Relaxed surfaces of GdBa16Sc15O40 (P1)

Miller indices refer to the conventional cell with roughly a = 12.0 Å, b = 8.1 Å, c = 11.8 Å, alpha = 90.0°, beta = 90.5°, gamma = 89.9°. A slab's termination, or an adsorbate's site, needn't be the most stable one. Unless it was free, the lattice is the bulk crystal's, which may come from another functional.

A (100) slab (16 Ba, 1 Gd, 40 O and 15 Sc atoms, net moment 7 μB), relaxed in r2SCAN with the first 26 atoms held:
72
Lattice="8.1083 0 0 0.0013 11.7807 0 0 0 28.8536" pbc="T T F"
O 0.027 10.326 12.092
O 4.145 10.415 12.072
O 2.111 2.599 12.94
O 6.113 2.628 13.045
O 2.105 5.782 13.153
O 6.128 5.751 13.19
O 2.143 8.814 13.417
O 6.086 8.781 13.357
O 0.059 0.993 14.339
O 4.107 0.979 14.505
Ba 4.14 4.249 14.526
Ba 0.041 4.301 14.5
Sc 2.097 7.274 14.611
Sc 6.131 7.278 14.602
Sc 6.181 1.431 14.788
Sc 2.047 1.467 14.774
Ba 0.053 10.062 14.809
Ba 4.126 10.067 14.799
O 0.061 7.004 14.931
O 4.114 6.872 15.073
O 2.09 3.121 15.782
O 6.186 2.96 15.961
O 2.085 8.588 16.304
O 6.14 8.606 16.298
O 6.302 0.016 16.414
O 1.887 0.073 16.442
O 7.869 0.561 8.028
O 4.407 0.575 8.056
Ba 2.08 1.613 8.119
Sc 6.147 1.141 8.783
Ba 0.063 10.093 9.082
Ba 4.108 10.104 9.085
O 6.153 2.606 10.146
O 2.079 2.752 10.188
O 2.071 11.395 10.159
O 6.159 11.461 10.191
O 2.096 8.498 10.421
O 6.128 8.557 10.351
Ba 0.127 1.368 11.484
Ba 4.05 1.37 11.476
O 0.036 4.525 11.548
O 4.141 4.527 11.509
Sc 6.138 4.03 11.612
Sc 2.092 4.097 11.614
Sc 2.091 9.991 11.668
Sc 6.134 9.99 11.671
Ba 0.053 7.119 11.794
Ba 4.123 7.105 11.759
Ba 4.111 1.208 17.446
O 0.056 4.608 17.387
Gd 0.034 0.94 17.516
Sc 2.003 3.952 17.611
Sc 6.233 3.933 17.682
O 4.121 4.184 17.672
Ba 0.058 7.221 17.653
Ba 4.109 7.251 17.691
Sc 2.087 9.981 17.734
Sc 6.126 9.979 17.734
O 4.104 10.359 17.84
O 0.048 10.596 18.105
O 1.675 2.386 18.72
O 6.558 2.382 18.823
O 2.063 8.412 19.104
O 6.156 8.391 19.102
O 2.074 5.413 19.294
O 6.161 5.392 19.344
Ba 0.08 4.018 20.227
Ba 4.106 4.226 20.234
Sc 2.053 7.049 20.455
Sc 6.176 7.044 20.468
O 0.066 6.692 20.993
O 4.11 6.677 20.954

A (010) slab (32 Ba, 2 Gd, 80 O and 30 Sc atoms, net moment 14 μB), relaxed in r2SCAN with the first 71 atoms held:
144
Lattice="11.7807 0 0 -0.122 11.9691 0 0 0 30.0721" pbc="T T F"
O 4.861 6.994 11.939
Gd 1.097 7.534 11.886
Ba 10.046 10.666 11.94
O 4.703 1.276 11.954
Ba 1.395 1.532 11.972
Ba 7.339 1.652 11.969
O 10.449 1.929 11.952
O 1.116 4.177 11.978
Ba 4.424 4.337 11.958
Ba 10.185 4.647 11.969
O 7.127 4.768 11.977
Ba 7.361 7.579 11.965
O 10.498 7.766 11.97
Ba 4.362 10.384 11.967
O 7.01 10.791 11.967
O 2.62 8.363 13.5
O 0.196 6.286 13.798
Sc 4.263 7.436 13.88
O 8.676 0.192 14.022
O -0.005 0.443 13.984
Sc 10.131 1.544 14.013
Sc 4.315 1.568 14.023
O 2.722 2.785 14.034
O 5.905 2.997 14.027
Sc 7.398 4.456 14.014
Sc 1.591 4.619 13.964
O 3.244 5.627 14.003
O 8.711 6.149 13.996
Sc 10.159 7.461 14.003
O 5.806 8.968 13.972
O 8.895 9.173 14.017
Ba 1.34 10.442 14.022
Sc 7.34 10.405 14
O 3.417 11.689 14.026
O 8.937 3.262 14.064
Ba 7.331 1.637 16.047
O 1.102 4.357 16.025
Ba 10.19 4.651 16.041
O 6.995 4.925 16.029
O 4.498 7.309 16.029
Ba 7.263 7.611 16.017
O 10.476 7.684 16.008
O 6.963 10.794 16.032
O 4.705 1.259 16.089
Ba 1.396 1.532 16.06
O 10.539 1.924 16.071
Ba 4.372 4.378 16.058
Ba 1.466 7.334 16.05
Ba 4.375 10.385 16.075
Ba 10.109 10.65 16.081
O 0.817 9.889 16.368
O 8.702 0.18 18.038
O 2.752 2.904 18.036
O 5.874 3.049 18.05
O 8.905 3.216 18.007
Sc 7.402 4.462 18.048
Sc 10.16 7.499 18.024
O 8.881 9.177 18.031
O -0.001 0.131 18.117
Sc 10.17 1.501 18.061
Sc 4.256 1.6 18.067
Sc 1.554 4.648 18.097
O 3.083 5.82 18.098
O 8.729 6.158 18.05
Sc 4.241 7.557 18.118
O 5.83 8.993 18.072
Sc 7.339 10.414 18.053
Sc 1.387 10.528 18.109
O 2.948 11.818 18.097
O 0.14 6.274 18.212
O 2.706 8.758 18.293
O 10.532 1.829 7.942
Ba 10.201 4.418 7.898
O 4.752 1.047 8.048
Ba 7.257 1.424 7.974
Ba 1.298 1.569 8.01
Ba 4.509 4.542 7.985
O 7.012 4.921 7.995
O 4.687 7.141 8.038
Ba 1.341 7.507 7.988
Ba 7.206 7.503 7.995
O 10.57 7.845 7.977
O 1.061 10.116 7.975
Ba 4.375 10.464 8.017
Ba 10.287 10.455 7.965
O 6.936 10.798 7.985
O 0.892 4.179 8.149
O 0.014 0.087 9.914
O 8.654 0.193 9.919
Sc 10.158 1.459 9.922
Sc 4.261 1.564 9.948
O 2.721 2.819 9.88
O 5.861 3.019 9.866
O 8.957 3.197 9.851
Sc 7.427 4.426 9.924
O 3.17 5.721 9.923
O 8.724 6.139 9.908
Sc 10.168 7.473 9.914
O 5.799 8.987 9.938
O 8.915 9.174 9.91
Sc 7.35 10.392 9.925
Sc 1.424 10.513 9.894
Sc 1.558 4.614 9.994
Sc 4.243 7.509 10.002
O 2.643 8.683 10.024
O 2.982 11.744 10.007
O 0.217 6.339 10.09
O 0.654 9.714 11.585
O 0.761 9.911 19.943
O 4.89 7.046 19.989
O 4.614 1.408 20.107
O 10.406 1.804 20.078
O 1.103 4.26 20.071
Ba 4.461 4.416 20.098
Ba 10.229 4.59 20.11
O 7.178 4.686 20.092
Ba 7.374 7.572 20.094
Gd 1.175 7.76 20.08
O 10.54 7.819 20.056
O 7.008 10.714 20.077
Ba 10.146 10.653 20.119
Ba 1.366 1.512 20.25
Ba 7.305 1.598 20.151
Ba 4.273 10.576 20.239
O 2.715 8.73 21.514
Sc 4.262 7.629 21.783
Sc 1.667 4.845 21.91
Sc 10.009 1.367 22.027
O 2.676 3.061 22.045
Sc 7.529 4.335 22.037
O 3.248 5.907 21.975
O 8.726 6.06 21.99
O 0.206 6.415 21.953
Sc 10.132 7.381 21.956
O 8.981 9.068 22.031
Sc 7.419 10.256 21.997
O 8.531 0.074 22.08
Sc 4.244 1.864 22.069
O 9.03 3.145 22.098
O 5.815 8.961 22.101
O 11.706 0.398 22.208
O 5.914 3.097 22.191
O 3.534 0.05 22.353
Ba 1.498 10.658 22.826

A (10-1) slab (32 Ba, 2 Gd, 80 O and 30 Sc atoms, net moment 14 μB), relaxed in r2SCAN with the first 64 atoms held:
144
Lattice="8.1083 0 0 -0.0449 16.7087 0 0 0 32.5939" pbc="T T F"
Ba 8.061 10.537 12.201
O 4.025 8.332 13.642
O 8.081 8.342 13.836
O 6.051 6.245 14.029
O 1.997 6.253 14.012
Sc 6.051 12.63 14.005
Sc 2.009 4.303 14.134
Sc 6.031 4.286 14.118
Sc 2.007 12.602 14.06
Sc 6.127 0.018 14.159
Ba 2.039 0.101 14.175
O 4.383 0.869 14.193
O 7.803 1.114 14.18
O 8.085 3.843 14.159
O 4.015 3.928 14.21
O 2.017 10.469 14.201
O 6.039 10.464 14.153
Sc 2.008 8.382 14.252
Sc 6.043 8.386 14.262
O 6.074 14.713 14.377
O 8.045 12.535 14.536
O 4.071 12.557 14.56
O 2.003 14.467 14.793
Gd 8.001 2.348 16.025
Ba 4.037 6.299 16.121
Ba 8.073 6.295 16.111
O 6.214 3.936 16.234
O 2.054 8.164 16.188
O 5.997 8.23 16.207
Ba 8.062 10.427 16.162
Ba 4.031 10.454 16.177
O 6.304 0.365 16.339
O 1.8 3.875 16.255
Ba 4.056 2.245 16.439
Ba 4.047 14.738 16.394
Ba 8.048 14.737 16.376
O 1.509 0.696 16.542
O 4.007 12.64 17.962
O 8.049 12.598 17.989
O 2.001 10.544 18.144
O 8.047 8.058 18.196
Sc 1.998 8.561 18.242
O 6.017 10.547 18.18
Sc 6.125 0.154 18.277
O 4.02 4.631 18.256
O 4.057 8.01 18.274
Sc 6.045 8.575 18.31
Sc 1.887 0.214 18.366
Sc 1.96 4.097 18.418
Sc 6.093 4.113 18.382
O 8.08 4.74 18.382
O 1.939 14.749 18.403
O 6.04 14.726 18.413
Sc 1.973 12.65 18.499
Sc 6.026 12.655 18.502
O 4.035 0.148 18.628
O 6.099 2.206 18.659
O 2.003 2.222 18.899
O 8.052 0.108 19.098
O 1.965 8.202 20.189
Ba 4.055 10.548 20.317
Ba 8.022 10.569 20.25
Ba 8.065 6.439 20.427
Ba 3.98 14.71 20.398
O 2.193 8.319 8.009
O 5.835 8.321 7.985
Ba 4.019 6.425 8.237
Ba -0.014 6.552 8.24
Ba 4.012 10.177 8.165
O -0.011 4.325 9.535
O 4.031 4.283 9.64
O 4.022 12.593 9.605
O 4.07 16.326 9.747
O 8.038 16.35 9.7
Sc 2.031 0.144 9.824
Sc 6.101 0.188 9.925
Sc 1.966 8.387 9.933
Sc 6.083 8.386 9.906
O -0.023 12.79 9.926
O 2.03 2.053 10.048
O 6.072 2.101 10.014
Sc 6.071 4.143 10.027
O 1.993 6.28 10.014
O 6.071 6.283 9.974
Sc 2.003 4.106 10.052
Sc 6.078 12.34 10.069
Sc 1.978 12.355 10.121
O 5.986 10.441 10.236
O 2.061 10.447 10.286
O 4.03 8.369 10.37
O 8.076 8.309 10.494
O 1.979 16.311 11.694
Ba 4.089 2.134 11.832
Ba 8.065 2.145 11.805
Ba 8.05 14.72 11.844
Ba 4.068 14.78 11.9
O 6.091 16.575 11.947
O 6.065 4.076 12.031
Ba 4.025 6.137 12.027
O 5.992 12.749 12.002
O 1.999 4.044 12.054
Ba 8.083 6.124 12.06
O 2.062 12.805 12.052
Ba 4.032 10.514 12.192
O 6.209 8.613 20.422
O 1.982 12.45 20.448
O 5.979 12.458 20.438
Ba 8.037 14.648 20.408
O 6.024 4.417 20.47
O 2.008 4.461 20.477
Ba 4.047 2.392 20.561
Ba 8.05 2.374 20.602
Ba 3.923 6.469 20.564
O 4.005 0.102 22.132
O 6.079 14.788 22.302
O 7.996 12.205 22.401
O 1.828 14.772 22.387
O 8.067 0.182 22.457
Sc 1.985 4.431 22.484
Sc 6.024 4.504 22.474
O 6.032 6.507 22.484
Sc 6.057 8.464 22.454
O 4.33 9.309 22.546
Sc 1.951 12.828 22.515
Sc 5.933 12.847 22.476
O 1.971 6.351 22.564
O 3.949 12.764 22.573
Sc 2.022 0.124 22.725
Sc 6.002 0.123 22.702
O 2.007 2.203 22.727
O 6.009 2.201 22.696
O 4.031 4.2 22.961
O 8.034 4.174 22.952
Ba 2.031 8.552 23.091
O 7.623 9.462 23.291
Ba 8.049 2.119 24.304
Ba 4.02 2.083 24.365
Gd 7.874 11.37 24.394
O 1.533 12.637 24.54
O 6.301 12.826 24.537
Ba 3.98 14.612 24.514
Ba 8.025 14.944 24.476
O 5.851 16.657 24.641
O 2.089 16.675 24.663

A (101) slab (32 Ba, 2 Gd, 80 O and 30 Sc atoms, net moment 14 μB), relaxed in r2SCAN with the first 71 atoms held:
144
Lattice="8.1083 0 0 -0.0424 16.8799 0 0 0 32.4569" pbc="T T F"
Gd 8.046 3.759 13.526
Ba 4.101 4.171 13.635
Ba 4.098 8.316 13.612
Ba -0.001 8.372 13.63
O 6.144 6.39 13.709
O 2.048 6.63 13.697
O 6.085 10.323 13.734
O 2.063 10.371 13.73
O 2.048 14.314 13.717
O 6.063 14.351 13.715
Ba -0.04 16.421 13.725
Ba 4.101 16.487 13.748
Ba 0 12.331 13.803
Ba 4.078 12.346 13.776
O 7.848 1.894 14.73
O 4.428 1.903 14.975
O 1.554 4.249 15.186
O 6.349 4.041 15.513
Ba 2.084 1.873 15.742
Sc 1.932 6.066 15.696
Sc 2.044 14.381 15.702
Sc 6.091 14.45 15.688
Sc 6.172 1.856 15.825
Sc 6.169 5.975 15.755
O 4.08 6.327 15.767
O -0.011 6.795 15.814
Sc 2.055 10.389 15.817
Sc 6.089 10.398 15.813
O 4.071 9.778 15.857
O 0.019 9.972 15.85
O 6.143 16.557 15.864
O 6.044 12.341 16.001
O 2.101 12.321 16.066
O 2.011 16.322 16.092
O -0.015 14.327 16.204
O 4.103 14.405 16.253
O 6.164 2.042 17.842
Ba 4.137 4.059 17.849
Ba 4.09 16.543 17.847
Ba 0.03 4.041 17.85
O 2.029 6.068 17.87
O 6.129 6.078 17.894
Ba 4.07 8.062 17.941
O 2.043 10.115 17.942
Ba 0.011 12.215 17.934
Ba 4.083 12.225 17.929
Ba 0.003 16.532 17.858
Ba 0.017 8.144 17.999
O 6.097 10.132 17.95
O 2.093 2.454 18.094
O 0.018 14.46 19.525
O 4.066 14.332 19.632
O 2.07 16.585 19.676
O 6.072 16.531 19.771
Sc 6.141 1.636 19.919
Sc 2.097 1.691 19.948
Sc 2.055 10.206 19.894
Sc 6.077 10.19 19.911
O 0.027 2.166 20.023
O 4.161 2.19 20.001
O 0.031 5.619 20.015
O 4.096 5.594 19.972
Sc 2.063 6.13 19.971
Sc 6.116 6.134 19.966
O 2.075 8.101 20.204
O 6.089 8.097 20.187
Sc 2.006 14.486 20.168
Sc 6.14 14.45 20.151
O 4.061 10.276 20.27
O 6.261 12.3 20.294
O 0.023 10.224 20.355
O 5.947 5.985 9.447
O 1.973 2.001 9.531
Ba 4.076 12.414 9.494
Ba 0.001 12.479 9.517
O 6.152 1.978 9.599
O 6.122 10.558 9.551
O 2.011 10.916 9.605
O 2.005 14.679 9.569
O 6.089 14.659 9.559
Ba 4.304 8.101 9.654
Ba 8.015 8.431 9.709
Ba 4.029 16.513 9.71
Ba 0.01 16.56 9.704
Ba 4.266 3.917 9.783
Ba 8.013 3.927 9.793
O 0.086 6.244 11.167
O 2.122 8.28 11.168
O 3.982 6.024 11.375
O 6.06 8.29 11.45
Sc 6.104 1.832 11.536
Sc 2.043 1.916 11.451
Sc 2.082 10.261 11.531
Sc 6.153 6.129 11.618
Sc 6.078 10.274 11.601
O 0.012 10.671 11.612
O 4.087 10.815 11.604
O -0.007 14.11 11.624
O 4.054 14.128 11.584
Sc 2.029 14.65 11.613
Sc 6.071 14.635 11.59
O 2.039 16.658 11.746
O 4.07 1.985 11.786
Sc 2 6.177 11.841
O 6.045 16.63 11.753
O 0.025 1.883 11.941
O 1.792 4.017 11.948
O 6.284 3.976 11.89
O 1.869 12.33 20.211
O 2.126 5.742 22.017
Gd -0.008 11.938 21.971
Ba 4.073 12.381 22.003
O 2.107 1.774 22.104
O 6.12 1.776 22.111
Ba 4.114 3.839 22.088
O 6.015 5.88 22.074
Ba 0.044 7.856 22.064
Ba 4.08 7.982 22.099
O 6.127 14.748 22.088
O 2.019 14.901 22.076
Ba 4.095 16.65 22.135
Ba 0.033 3.804 22.178
Ba -0.01 16.715 22.21
O 7.961 10.086 23.225
O 4.311 10.229 23.441
O 1.743 12.297 23.391
O 6.375 12.195 23.611
Sc 1.954 14.155 23.911
Sc 1.935 5.855 24.007
Sc 6.253 5.988 24.039
Sc 6.164 14.101 23.968
Sc 2.145 2.009 24.117
Sc 6.077 2.064 24.119
O 0.026 5.904 24.054
O 2.467 7.731 24.149
O 6.049 8.054 24.132
Sc 6.128 10.062 24.062
O 4.125 1.357 24.242
O 0.047 1.64 24.211
O 2.378 3.903 24.205
O 5.867 3.99 24.18
O 4.058 14.359 24.151
O 0.003 14.723 24.245
Ba 2.106 10.077 24.693
